Relaxed structures: amorphous SiO2/HfO2 with an oxide layer of 75% Yb and 25% La

Each slab has the added oxide between SiO2 below and HfO2 above. Learned potentials melted, quenched and relaxed it. DFT then relaxed only its middle, for up to 12 steps.

A slab (Hf24La2O108Si24Yb6), relaxed in r2SCAN:
164
Lattice="10.5 0 0 0 10.5 0 0 0 29" pbc="T T F"
O 7.549 8.555 5.065
O 9.002 6.321 5.246
O 10.416 8.448 5.202
O 5.518 10.246 5.409
O 6.22 2.295 5.597
Si 8.935 7.883 5.606
O 3.552 1.296 5.707
O 8.865 1.651 5.79
O 2.268 9.375 5.818
O 0.997 1.225 5.935
O 2.024 6.709 5.859
O 0.493 4.634 6.005
Si 5.123 1.172 6.087
O 8.237 4.099 6.056
Si 1.264 8.144 6.106
Si 6.49 9.203 6.144
Si 2.34 0.419 6.341
Si 7.66 2.62 6.309
Si 9.44 5.14 6.275
Si 1.809 5.321 6.725
Si 10.136 1.412 6.76
O 3.163 4.462 7.027
O 5.609 8.139 6.999
O 8.773 8.165 7.215
O 7.305 10.165 7.192
O 9.89 0.076 7.638
O 5.156 1.197 7.725
O 0.75 8.021 7.655
O 10.246 2.674 7.788
O 9.471 5.821 7.752
O 7.465 2.416 7.913
Si 8.641 9.618 7.917
O 2.434 0.303 7.951
O 1.423 5.681 8.278
O 5.323 3.706 8.425
Si 4.047 4.688 8.419
O 4.529 6.225 8.431
Si 0.167 6.698 8.451
Si 5.025 7.752 8.475
Si 6.013 2.256 8.622
O 3.753 8.69 8.892
Si 2.687 9.811 9.219
Si 0.073 2.571 9.456
O 8.168 9.608 9.496
O 6.12 7.992 9.637
O 1.637 2.853 9.836
O 3.374 4.666 9.87
O 10.139 7.19 9.876
O 1.493 8.968 9.96
O 10.456 1.025 10.093
O 6.33 1.99 10.171
O 9.525 3.483 10.224
O 3.19 0.17 10.468
Si 6.896 9.179 10.469
Si 2.831 3.451 10.767
Si 0.468 8.169 10.873
O 4.091 2.479 11.048
O 5.758 10.265 10.956
Si 5.229 1.316 11.527
Yb 8.023 2.795 11.511
Si 10.426 0.441 11.612
O 10.02 9.33 11.563
O 7.383 8.518 11.858
Si 2.982 10.225 12.039
O 2.293 4.116 12.154
O 0.722 7.223 12.153
O 1.443 0.404 12.326
O 9.326 1.29 12.431
O 3.33 8.703 12.424
O 6.367 1.783 12.59
O 4.047 0.73 12.758
Yb 9.11 7.772 13.123
Yb 5.477 7.907 13.058
O 7.92 3.994 13.171
Yb 2.246 6.058 13.159
O 7.333 6.571 13.523
La 1.962 2.531 14.043
O 4.141 6.47 14.012
Si 7.627 5.131 14.245
La 7.526 0.689 14.294
O 8.93 9.402 14.306
O 5.847 9.356 14.415
O 1.369 4.846 14.654
O 4.048 3.471 14.826
O 10.45 7.464 15.006
O 0.761 0.985 15.167
O 8.924 5.293 15.257
O 6.5 4.926 15.423
Yb 4.512 10.02 15.838
O 5.779 1.463 15.908
Yb 4.296 5.421 15.905
Si 4.533 2.51 16.037
O 3.307 1.382 16.077
Hf 0.32 5.852 16.099
Hf 9.369 8.909 16.176
O 2.571 9.227 16.263
O 8.14 0.07 16.506
O 8.022 7.592 16.575
O 2.376 6.342 16.724
Hf 1.529 0.669 16.882
Hf 7.651 5.755 17.031
O 4.546 3.511 17.302
O 5.622 6.215 17.457
O 0.957 2.446 17.557
O 0.115 9.856 17.585
O 9.547 5.135 17.664
O 0.175 7.295 17.669
Hf 2.099 8.083 17.805
O 5.346 9.968 17.767
Hf 6.965 0.716 17.999
O 6.802 2.617 18.315
O 2.542 10.039 18.725
O 3.734 7.698 18.933
O 7.755 6.379 19.07
O 8.252 10.399 19.223
O 3.062 2.861 19.329
Hf 5.042 2.989 19.308
Hf 1.192 2.994 19.391
Hf 9.773 6.337 19.361
Hf 5.546 6.628 19.369
Hf 4.349 9.73 19.53
Hf 10.07 10.035 19.581
O 5.427 1.038 19.876
O 0.514 1.216 20.027
O 5.591 4.746 20.026
O 0.513 4.833 19.952
O 0.248 8.156 19.978
O 5.871 8.431 20.082
O 9.678 2.981 21.647
O 9.679 6.473 21.646
O 9.682 9.973 21.646
O 4.426 2.977 21.657
O 4.427 6.474 21.656
O 4.431 9.974 21.654
O 1.706 2.969 21.848
O 1.708 9.969 21.845
O 6.956 9.972 21.847
O 6.953 2.973 21.851
O 1.706 6.469 21.85
O 6.955 6.472 21.852
Hf 0.596 1.218 22.13
Hf 5.843 1.221 22.14
Hf 0.592 4.719 22.133
Hf 5.841 4.723 22.141
Hf 0.596 8.218 22.131
Hf 5.844 8.222 22.14
Hf 3.177 2.968 23.241
Hf 8.431 2.972 23.234
Hf 3.178 6.468 23.241
Hf 8.432 6.47 23.235
Hf 3.178 9.968 23.238
Hf 8.432 9.97 23.232
O 4.474 1.222 23.612
O 9.726 1.224 23.6
O 4.471 4.723 23.615
O 9.724 4.724 23.607
O 4.474 8.221 23.611
O 9.726 8.22 23.602
O 2.031 1.217 23.662
O 7.287 1.221 23.661
O 2.031 4.716 23.663
O 7.284 4.722 23.665
O 2.031 8.22 23.662
O 7.285 8.223 23.663

A slab (Hf24La2O108Si24Yb6), relaxed in r2SCAN:
164
Lattice="10.5 0 0 0 10.5 0 0 0 29" pbc="T T F"
O 5.884 4.93 5.07
O 6.747 2.186 5.157
O 7.482 9.965 5.223
O 4.007 6.961 5.355
O 6.456 7.503 5.368
O 4.28 2.982 5.519
O 2.395 1.121 5.639
O 2.08 8.963 5.563
Si 5.82 3.424 5.726
O 1.711 3.65 5.723
O 1.597 6.34 5.692
Si 5.43 6.338 5.798
Si 7.099 0.85 6.023
Si 2.645 7.499 6.044
Si 7.484 8.54 6.034
O 9.919 5.189 6.142
O 8.898 7.745 6.081
Si 2.865 2.581 6.159
Si 1.023 4.974 6.334
Si 1.762 10.338 6.393
O 0.201 0.15 6.723
O 5.765 0.5 6.923
O 8.332 1.097 7.043
Si 9.241 6.435 6.971
O 6.34 3.605 7.267
O 5.428 6.012 7.413
O 2.886 7.628 7.649
O 7.07 8.876 7.582
O 7.943 5.783 7.663
O 3.097 2.569 7.759
O 2.472 10.2 7.837
Si 9.657 0.679 7.853
O 1.308 4.886 7.936
Si 6.574 5.019 8.05
O 10.321 6.966 8.093
Si 6.027 9.979 8.173
O 10.076 2.051 8.648
Si 3.154 8.936 8.571
O 4.735 9.194 8.701
O 9.318 9.922 8.768
Si 0.428 5.737 9.076
O 6.624 0.482 9.22
Si 2.995 2.959 9.281
O 9.987 4.504 9.599
O 6.431 4.735 9.608
O 1.63 2.937 10.025
Si 10.4 2.955 9.991
O 4.382 3.136 9.99
O 2.69 8.791 10.114
Si 9.376 9.589 10.334
O 1.293 6.245 10.361
Si 5.844 3.66 10.663
O 9.562 8.075 10.728
Si 6.722 0.777 10.788
O 6.82 2.408 10.893
O 0.152 10.364 11.003
O 8.108 10.434 11.095
O 9.848 2.438 11.383
O 5.434 0.272 11.516
Yb 4.28 9.076 11.7
O 3.139 4.921 11.757
Yb 0.993 8.503 11.752
Si 1.658 5.582 11.882
O 5.612 4.457 12.026
O 0.509 4.578 12.278
O 4.646 7.056 12.25
Si 4.465 5.494 12.548
Yb 9.499 0.739 12.662
O 1.776 6.811 12.912
O 2.644 9.255 12.957
O 10.094 9.283 13.439
O 7.633 0.424 13.715
O 5.152 9.285 13.812
Hf 0.169 3.55 13.947
O 2.097 3.274 14.193
O 8.572 4.51 14.249
O 4.381 5.353 14.174
O 7.569 8.409 14.193
Si 6.622 9.756 14.27
O 9.999 1.751 14.456
O 9.786 6.977 14.507
Si 9.188 8.472 14.503
La 3.311 7.913 14.567
Si 9.359 5.583 15.199
O 5.169 2.878 15.315
Hf 3.409 3.93 15.422
O 0.251 4.806 15.486
Yb 6.828 4.316 15.685
O 6.409 10.465 15.758
Yb 8.591 0.796 15.875
O 9.242 9.105 16.014
Hf 4.798 1.081 16.384
O 7.872 2.736 16.369
O 8.318 5.882 16.403
O 3.185 5.578 16.566
O 3.548 10.026 16.68
O 3.2 2.422 16.794
Yb 8.632 7.652 17.666
O 8.483 0.848 18.009
O 5.791 1.305 18.041
O 6.364 4.256 17.973
O 1.275 0.786 18.144
O 6.691 7.915 18.064
Hf 7.529 2.561 18.34
O 1.242 4.288 18.263
O 1.937 7.78 18.348
Hf 2.715 5.786 18.474
Hf 2.646 9.794 18.515
Hf 2.312 2.515 18.635
O 9.756 6.236 19.143
O 9.612 8.892 19.102
O 3.665 3.992 19.192
O 4.44 6.367 19.302
O 3.48 1.076 19.43
O 9.09 3.141 19.427
O 4.381 9.295 19.429
La 10.033 0.65 19.696
Hf 5.802 7.851 19.738
Hf 0.002 4.454 19.835
Hf 5.497 4.577 19.753
Hf 5.353 0.611 19.907
Hf 0.489 7.755 19.864
O 6.398 2.571 20.219
O 1.201 2.686 20.335
O 1.542 5.972 20.342
O 1.476 9.535 20.312
O 6.73 6.078 20.384
O 6.714 9.669 20.381
O 5.461 0.85 21.974
O 0.209 0.852 21.972
O 0.205 4.34 21.982
O 5.456 4.339 21.976
O 0.208 7.838 21.972
O 5.459 7.84 21.97
O 2.734 0.842 22.163
O 7.984 0.846 22.17
O 2.73 4.338 22.176
O 7.981 4.343 22.179
O 2.73 7.836 22.16
O 7.981 7.844 22.167
Hf 1.618 9.59 22.449
Hf 1.614 2.59 22.462
Hf 6.866 2.593 22.464
Hf 1.613 6.087 22.461
Hf 6.866 6.092 22.459
Hf 6.869 9.594 22.457
Hf 4.199 7.837 23.549
Hf 4.2 0.839 23.553
Hf 9.453 0.843 23.557
Hf 4.201 4.337 23.559
Hf 9.45 4.342 23.565
Hf 9.45 7.843 23.554
O 0.242 2.589 23.936
O 5.49 2.591 23.933
O 0.24 6.094 23.933
O 5.489 6.091 23.925
O 0.241 9.594 23.916
O 5.489 9.591 23.921
O 3.05 2.585 23.988
O 8.302 2.592 23.993
O 3.051 6.092 23.985
O 8.3 6.098 23.987
O 3.051 9.587 23.974
O 8.303 9.593 23.985

A slab (Hf24La2O108Si24Yb6), relaxed in r2SCAN:
164
Lattice="10.5 0 0 0 10.5 0 0 0 29" pbc="T T F"
O 0.84 8.941 5.054
O 9.098 7.178 5.297
O 3.725 9.862 5.318
O 5.346 7.885 5.374
O 6.382 10.398 5.508
O 1.665 0.791 5.621
O 8.989 4.465 5.559
O 8.192 1.866 5.714
O 2.261 3.598 5.786
O 4.191 5.452 5.75
O 6.791 5.821 5.774
Si 9.937 8.491 5.833
Si 2.143 9.735 5.759
Si 5.168 9.394 5.941
O 8.937 9.77 5.923
Si 8.383 5.905 6.044
Si 7.77 0.373 6.222
Si 5.375 6.476 6.172
Si 1.586 2.216 6.383
Si 9.028 3.075 6.411
O 0.037 2.566 6.59
Si 2.922 4.879 6.578
O 1.899 6.135 6.817
O 2.336 8.826 7.12
O 10.449 7.977 7.288
Si 1.474 7.513 7.596
O 5.347 9.317 7.57
O 8.534 5.994 7.669
O 7.542 0.557 7.818
O 2.355 1.893 7.77
O 5.153 6.781 7.769
O 8.458 3.424 7.909
O 3.437 4.273 8.008
Si 5.214 8.133 8.685
Si 2.932 2.97 8.823
Si 8.52 4.809 8.779
Si 8.491 0.344 9.181
O 1.294 7.925 9.209
O 9.572 1.581 9.343
O 9.537 9.549 9.357
O 1.325 0.278 9.642
O 1.499 2.997 9.682
O 3.938 7.737 9.652
O 7.25 4.493 9.759
O 9.752 5.072 9.795
O 6.342 8.54 9.793
Si 0.6 9.296 9.821
O 4.13 2.671 9.86
Si 0.56 1.705 9.986
O 7.399 0.298 10.359
O 3.939 5.174 10.598
Si 6.282 9.746 10.93
Si 3.847 6.757 10.985
Si 4.302 3.701 11.169
O 4.832 10.373 11.17
Si 7.359 3.98 11.313
Si 9.768 5.389 11.412
O 0.927 9.13 11.439
O 0.37 1.744 11.617
O 2.352 6.924 11.63
O 8.277 2.662 11.684
O 10.085 6.973 11.651
O 5.837 3.683 11.758
O 8.232 5.188 11.997
O 4.96 7.104 12.053
Si 1.008 7.63 12.102
O 3.27 3.115 12.239
O 0.369 4.583 12.182
La 3.07 0.493 12.406
Si 9.444 1.834 12.482
O 6.793 9.313 12.455
O 9.044 0.267 12.629
Yb 1.526 3.5 13.53
Si 7.951 9.916 13.483
O 0.893 7.705 13.717
O 9.922 2.505 13.859
Yb 5.107 7.969 13.93
O 3.401 9.216 13.912
O 8.57 8.555 14.11
O 2.651 1.759 14.347
O 7.323 0.474 14.537
Hf 9.655 7.014 14.651
O 1.858 4.959 14.933
O 8.931 5.304 15.129
O 4.634 6.468 15.416
Yb 1.941 8.706 15.4
O 6.139 8.737 15.619
La 8.723 3.132 15.795
Hf 3.235 1.651 16.231
O 10.474 7.692 16.234
O 1.737 0.105 16.263
Hf 3.16 5.429 16.288
Hf 6.804 10.424 16.439
O 4.943 0.758 16.486
O 4.038 3.537 16.518
O 8.917 0.226 16.749
O 0.171 2.547 16.739
O 2.498 7.349 16.863
Yb 5.669 7.291 17.278
Hf 0.155 0.415 17.536
O 7.207 2.301 17.733
O 6.952 5.6 17.888
O 1.62 5.128 18.016
O 6.925 9.114 17.969
O 2.303 1.977 18.094
Yb 5.649 3.885 18.11
O 4.28 5.674 18.132
Hf 0.734 7.21 18.106
O 0.872 9.178 18.399
Hf 0.587 3.336 18.544
O 9.586 6.697 18.945
O 4.59 8.228 18.901
O 9.29 4.004 18.982
O 10.04 1.555 19.115
Hf 8.136 2.152 19.561
Hf 3.021 5.288 19.645
Hf 8.057 5.692 19.567
Yb 2.793 9.144 19.588
O 4.499 0.197 19.655
O 4.256 3.592 19.66
Hf 6.109 9.23 19.709
Hf 3.351 1.767 19.833
O 1.97 7.107 19.923
O 7.127 0.48 20.148
O 7.016 3.823 20.099
O 1.753 3.74 20.19
O 6.915 7.335 20.183
O 1.888 0.452 20.255
O 3.059 2.077 21.805
O 8.308 2.088 21.797
O 3.061 5.583 21.804
O 8.311 5.574 21.797
O 3.057 9.079 21.805
O 8.306 9.076 21.796
O 0.534 2.082 21.991
O 5.781 2.082 21.992
O 0.537 5.582 21.996
O 5.784 5.58 21.99
O 0.531 9.082 21.991
O 5.78 9.082 21.992
Hf 1.651 0.331 22.287
Hf 6.897 0.331 22.28
Hf 1.653 3.831 22.288
Hf 6.905 3.831 22.282
Hf 1.653 7.332 22.289
Hf 6.9 7.331 22.279
Hf 4.319 2.079 23.387
Hf 9.566 2.08 23.381
Hf 4.321 5.579 23.385
Hf 9.566 5.578 23.383
Hf 4.316 9.079 23.388
Hf 9.564 9.079 23.38
O 8.274 0.332 23.745
O 8.275 7.328 23.749
O 0.214 0.33 23.809
O 3.025 0.329 23.759
O 5.467 0.331 23.812
O 0.219 3.829 23.811
O 3.03 3.832 23.757
O 5.472 3.83 23.81
O 8.277 3.833 23.758
O 0.216 7.332 23.812
O 3.027 7.332 23.761
O 5.47 7.329 23.808

A slab (Hf24La2O108Si24Yb6), relaxed in r2SCAN:
164
Lattice="10.5 0 0 0 10.5 0 0 0 29" pbc="T T F"
O 9.739 0.756 5.068
O 1.187 9.284 5.198
O 9.006 8.667 5.396
O 8.738 3.546 5.495
O 8.251 6.157 5.479
Si 10.173 9.781 5.654
O 3.973 8.956 5.797
O 6.047 0.08 5.913
O 2.245 6.961 5.855
Si 9.345 2.083 5.979
O 5.645 2.652 6.005
O 3.972 4.904 6.004
O 6.487 8.022 6.066
Si 2.411 8.58 6.069
Si 8.047 7.609 6.193
Si 8.325 4.835 6.417
O 3.032 2.526 6.522
Si 5.438 9.182 6.472
O 0.265 2.458 6.645
Si 4.377 3.445 6.636
Si 6.451 1.424 6.717
O 8.058 1.578 6.839
Si 2.793 5.747 6.783
Si 1.647 2.975 7.277
O 1.712 4.614 7.255
O 6.914 4.845 7.263
O 10.213 9.863 7.275
O 9.506 5.06 7.529
O 2.159 9.079 7.605
O 8.411 7.379 7.802
O 3.34 6.514 8.096
O 5.422 9.258 8.116
O 5.941 1.275 8.249
O 4.755 3.789 8.196
O 0.404 7.352 8.199
Si 0.667 8.96 8.219
Si 9.608 6.411 8.427
Si 6.05 4.673 8.644
O 1.731 2.239 8.706
Si 5.48 0.006 9.159
O 5.665 6.237 9.176
Si 4.09 6.619 9.499
O 0.677 9.505 9.744
O 4.126 0.603 9.804
O 6.901 4.094 9.817
O 9.446 6.003 10.02
O 3.711 8.066 10.11
Si 1.116 2.436 10.204
O 10.35 1.449 10.388
O 6.337 9.907 10.384
O 0.517 3.902 10.57
O 3.777 5.585 10.721
O 8.875 9.763 10.692
Si 10.339 10.416 10.842
Yb 7.154 5.726 11.062
O 2.299 1.931 11.181
Si 3.51 0.857 11.257
Si 9.962 4.908 11.291
Si 7.46 9.381 11.419
O 7.707 7.771 11.613
Si 3.116 8.323 11.614
O 3.023 9.91 11.801
O 8.568 4.468 11.962
O 1.751 7.697 12.112
Si 4.189 5.753 12.311
Yb 10.068 7.975 12.279
O 0.281 10.065 12.346
O 4.529 1.355 12.424
O 0.115 5.854 12.394
O 4.272 7.488 12.543
O 5.736 5.327 12.569
O 7.315 10.062 12.848
O 3.076 5.184 13.239
Si 4.076 1.141 13.983
Yb 1.462 6.225 14.096
O 2.772 2.032 14.306
O 0.045 8.003 14.265
O 3.872 10.06 14.392
La 7.064 4.439 14.617
Yb 4.656 7.909 14.732
Yb 7.181 0.226 14.788
La 1.417 9.673 14.824
O 5.332 1.635 14.931
O 8.062 2.214 14.855
O 2.648 7.643 15.244
O 0.16 2.457 15.399
O 5.065 5.817 15.422
O 8.775 5.2 15.549
O 6.435 8.747 15.469
O 2.059 4.958 15.748
Si 9.218 2.034 15.973
Hf 1.994 2.943 15.969
O 9.329 0.396 16.268
O 2.598 0.97 16.644
O 6.58 0.394 16.833
Hf 3.676 5.662 16.798
Hf 4.837 1.387 16.968
O 3.838 3.476 17.071
O 8.719 2.857 17.322
O 4.682 7.635 17.318
Hf 6.224 9.036 17.421
Yb 9.568 4.909 17.464
O 0.934 3.592 17.649
O 8.206 8.608 17.823
O 0.964 9.131 17.755
O 4.46 10.14 17.93
Hf 9.544 10.181 18.239
O 5.912 2.352 18.262
Hf 2.484 0.013 18.416
O 2.5 6.687 18.408
O 7.789 5.596 18.489
O 4.645 5.425 18.694
O 10.116 6.5 18.834
O 0.626 0.895 18.878
O 3.138 1.749 19.109
O 8.262 0.805 19.156
Hf 7.847 2.689 19.245
Hf 4.485 3.472 19.262
Hf 4.327 7.321 19.285
Hf 8.212 7.251 19.338
Hf 1.049 7.737 19.26
Hf 1.114 2.779 19.396
O 6.211 8.174 19.47
O 9.703 3.552 19.793
O 2.815 8.892 19.814
O 9.786 8.879 19.866
O 6.327 3.823 20.022
O 2.635 4.023 19.954
O 0.988 2.464 21.495
O 4.513 2.465 21.498
O 8.001 2.462 21.501
O 1.003 7.715 21.494
O 4.523 7.716 21.491
O 8.013 7.713 21.496
O 1.005 4.99 21.694
O 4.511 4.991 21.694
O 8.007 4.993 21.7
O 1.004 10.242 21.687
O 4.508 10.244 21.685
O 8.007 10.244 21.693
Hf 2.755 3.884 21.978
Hf 6.258 3.878 21.987
Hf 9.752 3.878 21.984
Hf 2.757 9.133 21.971
Hf 6.259 9.129 21.975
Hf 9.754 9.128 21.977
Hf 1 1.216 23.078
Hf 4.505 1.214 23.079
Hf 8.003 1.215 23.086
Hf 1.009 6.467 23.08
Hf 4.513 6.469 23.079
Hf 8.011 6.469 23.086
O 2.747 2.514 23.445
O 2.764 7.767 23.443
O 2.754 0.074 23.497
O 6.25 0.069 23.502
O 9.755 0.069 23.504
O 6.252 2.512 23.464
O 9.746 2.512 23.462
O 2.76 5.327 23.503
O 6.258 5.324 23.511
O 9.762 5.322 23.508
O 6.263 7.765 23.454
O 9.759 7.764 23.456

A slab (Hf24La2O108Si24Yb6), relaxed in r2SCAN:
164
Lattice="10.5 0 0 0 10.5 0 0 0 29" pbc="T T F"
O 8.508 2.124 5.25
O 0.157 7.94 5.218
O 2.84 7.321 5.3
O 8 7.351 5.261
O 0.565 1.267 5.404
O 2.162 9.77 5.414
O 5.884 2.443 5.489
O 5.411 6.386 5.465
O 3.276 1.653 5.621
O 7.429 4.682 5.618
O 9.048 9.944 5.616
Si 1.643 8.293 5.797
Si 9.534 1 5.883
Si 7.337 3.072 5.923
Si 6.974 6.236 5.936
Si 9.2 8.319 5.867
Si 1.981 0.748 6.03
Si 3.934 6.487 6.159
Si 4.66 1.943 6.439
O 3.195 5.057 6.384
O 4.979 0.571 7.255
O 1.437 8.235 7.394
O 9.583 1.3 7.486
O 7.467 2.858 7.532
O 4.41 3.12 7.529
O 7.012 6.582 7.538
O 9.196 7.953 7.47
O 4.149 7.168 7.601
O 1.915 0.639 7.675
Si 3.121 4.091 7.672
O 1.792 3.168 7.804
O 7.395 0.229 8.102
Si 8.22 1.629 8.29
Si 5.835 0.018 8.508
Si 8.152 7.243 8.498
O 5.681 8.953 8.492
Si 0.45 7.73 8.74
Si 1.863 1.843 8.767
Si 4.395 8.067 8.909
O 3.22 4.878 9.098
O 9.656 6.642 9.112
O 0.093 9.162 9.447
O 1.675 6.969 9.507
O 3.421 9.271 9.476
O 0.573 1.335 9.652
O 5.71 0.875 9.863
O 3.057 1.492 9.904
O 8.147 1.962 9.881
O 7.452 7.7 9.861
O 4.888 7.121 10.103
Si 2.226 5.624 10.211
O 1.021 4.531 10.415
Si 0.279 10.419 10.458
Si 3.152 10.409 10.601
Si 6.794 1.709 10.74
Si 6.297 7.228 10.922
O 6.023 3.123 11.045
O 1.704 10.1 11.3
O 6.663 5.722 11.398
O 2.868 5.992 11.629
O 9.686 10.461 11.601
O 4.191 0.136 11.781
O 10.292 2.629 11.848
Si 0.72 3.893 11.877
Yb 3.974 2.475 12.108
Si 6.403 4.34 12.149
O 6.193 8.236 12.139
O 7.043 1.033 12.18
O 2.199 3.491 12.483
O 7.828 3.893 12.836
O 10.418 5.036 12.814
Yb 9.06 1.516 12.947
O 5.043 4.255 13
Yb 5.777 9.944 13.163
Si 9.073 4.643 13.707
La 3.015 5.492 13.834
O 4.313 1.569 13.919
Yb 0.881 9.268 13.869
O 9.862 0.163 14.269
O 8.446 5.846 14.543
O 2.203 7.671 14.48
O 9.606 3.346 14.571
O 2.195 0.051 14.749
O 4.721 9.464 14.9
Si 3.122 1.349 15.002
O 7.371 9.433 15.001
O 2.226 2.733 15.104
O 4.569 6.573 15.381
O 10.182 8.43 15.712
Hf 3.611 8.159 15.829
O 0.975 5.394 15.885
Hf 0.581 3.397 15.965
La 7.346 7.236 15.991
Hf 9.185 10.338 16.106
O 7.685 1.239 16.279
O 3.936 1.147 16.433
Yb 5.973 10.391 16.444
O 0.024 1.522 16.526
Hf 0.381 6.947 16.908
O 5.16 8.591 17.347
O 2.081 8.123 17.43
O 8.075 9.252 17.503
O 9.043 6.351 17.623
O 9.45 3.525 17.674
O 1.834 3.215 17.809
O 5.376 3.401 17.788
Yb 7.407 2.303 18.059
O 0.127 10.127 18.083
Hf 4.028 1.873 18.271
O 5.702 0.884 18.446
Hf 0.362 1.704 18.453
O 6.288 6.312 18.565
O 0.661 5.838 18.789
O 2.295 0.771 18.86
O 8.92 1.128 19.087
Hf 9.294 4.874 19.078
O 3.697 5.772 19.145
Hf 1.869 9.301 19.102
Hf 5.478 8.002 19.167
Hf 2.106 4.604 19.334
Hf 5.41 4.696 19.277
Hf 8.961 9.63 19.275
O 7.399 3.884 19.616
O 3.752 3.253 19.829
O 3.658 8.598 19.814
O 0.267 3.405 19.854
O 0.159 8.521 19.862
O 7.227 8.636 19.866
O 8.993 4.647 21.449
O 5.493 9.902 21.449
O 8.99 9.898 21.45
O 1.995 4.646 21.453
O 5.492 4.653 21.451
O 1.996 9.895 21.452
O 1.992 2.117 21.645
O 5.492 2.125 21.643
O 8.993 2.12 21.645
O 1.992 7.367 21.647
O 5.492 7.375 21.65
O 8.993 7.37 21.64
Hf 0.244 3.234 21.935
Hf 3.742 3.238 21.934
Hf 7.243 3.239 21.932
Hf 0.243 8.484 21.932
Hf 3.741 8.487 21.937
Hf 7.243 8.489 21.933
Hf 1.992 0.648 23.037
Hf 8.991 0.649 23.035
Hf 5.492 0.652 23.033
Hf 1.992 5.898 23.038
Hf 5.492 5.901 23.038
Hf 8.992 5.9 23.032
O 0.242 4.604 23.406
O 3.744 4.606 23.409
O 7.243 4.606 23.406
O 0.241 9.854 23.403
O 3.744 9.856 23.41
O 7.243 9.857 23.408
O 0.242 1.796 23.464
O 3.742 1.797 23.461
O 7.241 1.799 23.458
O 0.24 7.047 23.461
O 3.74 7.047 23.465
O 7.245 7.049 23.46

A slab (Hf24La2O108Si24Yb6), relaxed in r2SCAN:
164
Lattice="10.5 0 0 0 10.5 0 0 0 30" pbc="T T F"
O 2.934 7.616 5.472
O 2.021 5.082 5.625
O 2.283 10.496 5.84
O 10.009 3.853 5.991
O 4.697 5.555 6.03
O 1.854 2.555 6.245
O 7.084 4.106 6.246
Si 3.159 6.142 6.156
Si 1.091 3.98 6.424
Si 2.674 8.983 6.354
O 6.705 0.15 6.604
Si 2.622 1.268 6.824
O 4.266 1.364 6.811
Si 8.585 3.684 6.837
O 9.384 10.019 6.801
Si 6.032 5.204 6.92
O 4.204 9.258 6.931
Si 5.177 0.056 7.211
O 8.49 2.088 7.181
O 6.965 6.523 7.173
O 1.292 8.655 7.185
Si 8.154 0.487 7.332
O 9.471 7.399 7.404
Si 10.236 8.835 7.596
O 2.877 6.383 7.743
O 1.141 4.42 7.99
O 8.774 4.814 8.018
Si 8.352 6.4 8.036
O 2.164 1.002 8.384
O 5.543 4.683 8.394
Si 2.068 5.465 8.806
O 5.476 10.496 8.774
O 8.065 0.122 8.91
O 10.206 9.215 9.177
O 3.267 4.578 9.46
O 4.779 2.392 9.608
Si 4.765 4.023 9.61
O 8.058 6.582 9.668
Si 1.682 1.366 9.873
Si 9.391 10.397 9.9
Si 4.684 0.825 9.991
O 1.315 6.287 9.952
O 0.12 0.984 10.097
O 1.794 2.869 10.393
O 3.019 0.613 10.569
O 4.363 6.978 10.915
O 5.412 4.55 11
Si 8.37 6.157 11.27
O 8.749 10.089 11.319
O 5.26 0.314 11.375
Si 0.819 6.258 11.54
O 9.816 6.831 11.555
O 8.44 4.556 11.658
Si 1.908 3.632 11.838
Si 4.426 5.626 11.773
O 0.676 4.648 11.896
La 5.796 8.506 11.854
O 3.202 4.568 12.159
O 8.129 1.983 12.28
O 7.277 6.812 12.273
O 1.774 6.921 12.614
Si 8.427 0.409 12.722
Yb 3.573 0.867 12.824
O 1.962 2.389 12.867
Si 8.392 3.477 12.886
O 7.128 10.111 13.243
O 4.806 6.175 13.27
O 9.653 0.364 13.731
O 6.976 3.906 13.739
O 4.286 9.412 13.814
O 5.062 1.763 13.898
O 9.609 3.428 13.973
O 2.185 0.183 14.346
Yb 0.569 1.688 14.435
Yb 2.88 6.56 14.371
Si 6.046 2.82 14.605
Yb 6.508 6.117 14.621
Si 3.108 9.55 15.039
Yb 6.042 10.196 15.047
O 7.165 1.8 15.23
O 8.568 6.235 15.229
O 2.328 8.238 15.399
O 6.791 8.222 15.388
O 5.136 3.814 15.516
O 1.984 5.049 15.54
O 2.258 2.369 15.876
O 4.603 6.471 15.916
La 9.972 4.712 16.161
O 4.058 10.103 16.274
Hf 3.28 3.903 16.44
O 10.234 1.685 16.485
Hf 8.211 7.643 16.699
Hf 8.254 1.371 16.882
O 6.425 0.296 17.112
O 6.834 6.103 17.143
O 8.823 9.685 17.185
O 9.958 6.785 17.291
O 8.169 3.314 17.361
Si 5.253 6.258 17.37
Yb 1.568 1.529 17.685
O 4.227 2.157 17.84
Hf 4.747 0.234 18.115
O 4.261 5.101 18.054
O 2.095 3.552 18.358
O 5.111 7.404 18.602
O 2.753 10.436 18.671
O 10.038 4.509 18.761
O 1.698 6.772 18.779
O 8.207 1.281 18.963
O 8.183 7.774 18.965
Hf 9.11 9.899 19.137
O 0.294 0.546 19.172
Hf 10.265 6.697 19.237
Hf 8.375 3.364 19.356
Hf 4.108 3.292 19.456
O 6.104 3.833 19.625
Hf 3.379 6.824 19.595
O 5.738 9.824 19.685
O 0.13 8.64 19.867
Hf 1.001 3.862 20.245
Hf 6.586 8.009 20.25
Hf 1.601 9.991 20.219
O 3.168 5.057 20.446
O 2.52 2.337 20.529
O 4.906 1.73 20.584
O 9.924 2.612 20.591
O 3.295 8.643 20.565
O 8.124 4.897 20.764
O 7.946 9.6 20.777
O 0.162 5.585 20.917
O 5.388 6.268 21.32
Hf 6.302 0.433 21.435
Hf 6.375 4.271 21.555
O 7.29 2.418 21.66
O 7.806 7.321 21.834
O 2.285 0.14 22.087
O 5.813 8.831 22.088
O 10.296 0.115 22.21
O 1.921 3.996 22.212
O 2.139 7.255 22.227
Hf 3.497 2.003 22.349
Hf 9.103 1.861 22.501
O 4.545 3.822 22.502
Hf 3.44 5.616 22.526
Hf 9.136 5.683 22.466
O 10.182 7.474 22.465
Hf 3.728 9.04 22.535
O 9.791 3.779 22.706
O 4.724 0.464 22.773
O 7.796 0.277 22.87
Hf 8.799 8.983 22.872
O 7.227 5.196 23.246
Hf 6.353 7.06 23.325
O 4.358 7.207 23.587
Hf 1.104 0.213 23.8
Hf 0.928 3.828 23.906
Hf 1.042 7.366 23.925
O 2.316 2.045 24.012
O 10.312 1.863 24.194
O 2.309 5.471 24.235
O 10.332 5.654 24.247
O 2.397 9.091 24.166
O 7.629 8.187 24.277
O 10.37 9.124 24.35
